Relaxed structures: In0.625Ga0.375As/In0.3125Ga0.6875As on In0.375Al0.625As(001)

Each layer is strained to the substrate's lattice, and an alloy is one quasirandom cell.

A superlattice of the two layers (As48Ga22In26), relaxed in r2SCAN:
96
Lattice="8.235 0 0 0 8.235 0 0 0 35.3643" pbc="T T T"
In 0.041 8.209 0.743
In 0.039 4.136 0.802
Ga 4.08 4.134 0.761
In 4.081 8.214 0.808
As 6.061 4.118 2.183
As 6.197 0 2.299
As 2.179 4.143 2.286
As 2.041 8.218 2.4
In 6.139 2.098 3.82
In 6.138 6.137 3.821
In 2.101 2.099 3.899
In 2.101 6.142 3.942
As 8.203 2.17 5.388
As 8.192 6.068 5.402
As 4.157 2.056 5.505
As 4.168 6.18 5.519
In 8.182 0.005 6.849
Ga 8.184 4.116 6.845
Ga 4.17 0.003 6.872
Ga 4.16 4.115 6.859
As 2.05 4.117 8.117
As 2.16 0 8.221
As 6.173 4.115 8.302
As 6.072 0.001 8.41
In 2.089 2.094 9.733
Ga 6.138 2.093 9.734
In 2.088 6.14 9.734
Ga 6.138 6.142 9.736
As 8.13 2.044 11.133
As 8.132 6.19 11.139
As 4.216 2.169 11.24
As 4.215 6.068 11.246
In 4.162 0.004 12.698
In 8.178 0.003 12.745
Ga 4.174 4.115 12.712
In 8.192 4.113 12.692
As 2.16 4.103 14.095
As 2.076 0.014 14.234
As 6.085 4.115 14.218
As 6.144 0.002 14.358
In 2.104 6.129 15.727
In 2.108 2.108 15.778
In 6.127 2.106 15.865
In 6.124 6.128 15.859
As 0.027 2.082 17.329
As 0.044 6.145 17.289
As 4.06 6.072 17.44
As 4.087 2.17 17.48
In 0.046 8.213 18.85
In 0.039 4.131 18.907
Ga 4.074 4.14 18.933
In 4.075 8.222 18.904
As 6.088 4.208 20.322
As 6.193 8.144 20.382
As 2.046 0.005 20.523
As 2.142 4.115 20.462
In 6.166 2.073 21.815
Ga 2.07 6.166 21.847
Ga 6.165 6.164 21.783
Ga 2.071 2.069 21.867
As 4.145 6.177 23.191
As 8.209 6.161 23.175
As 0.08 2.066 23.293
As 4.039 2.055 23.31
Ga 8.23 4.149 24.597
Ga 4.125 4.152 24.597
Ga 4.124 8.197 24.602
Ga 8.23 8.196 24.601
As 2.059 4.22 25.914
As 2.071 8.132 25.935
As 6.163 0.001 25.996
As 6.179 4.118 25.976
In 2.078 2.07 27.38
Ga 6.164 2.073 27.374
Ga 2.072 6.164 27.359
Ga 6.167 6.165 27.361
As 4.109 6.093 28.743
As 0.013 6.187 28.679
As 8.137 2.041 28.798
As 4.221 2.155 28.865
In 0.005 4.155 30.285
Ga 4.127 4.165 30.269
In 0.006 8.19 30.338
In 4.125 8.201 30.28
As 6.08 4.235 31.728
As 2.165 4.122 31.76
As 2.095 0.005 31.899
As 6.156 8.118 31.87
Ga 2.111 2.104 33.202
In 6.144 2.1 33.221
Ga 2.102 6.14 33.196
Ga 6.135 6.131 33.254
As 0.018 6.141 34.516
As 0.117 2.084 34.593
As 4.099 6.089 34.648
As 4.017 2.144 34.721
